Relaxed surfaces of ScOBr (P4/nmm)

Miller indices refer to the conventional cell with roughly a = 3.6 Å, c = 8.0 Å. A slab's termination, or an adsorbate's site, needn't be the most stable one. Unless it was free, the lattice is the bulk crystal's, which may come from another functional.

A (001) slab (4 Br, 4 O and 4 Sc atoms), relaxed in r2SCAN+D4:
12
Lattice="3.5991 0 0 0 3.5991 0 0 0 28.6704" pbc="T T F"
Br 2.699 2.699 7.439
Sc 0.9 0.9 9.099
O 2.699 0.9 10.127
O 0.9 2.699 10.127
Sc 2.699 2.699 11.155
Br 0.9 0.9 12.807
Br 2.699 2.699 15.863
Sc 0.9 0.9 17.516
O 2.699 0.9 18.544
O 0.9 2.699 18.544
Sc 2.699 2.699 19.571
Br 0.9 0.9 21.231
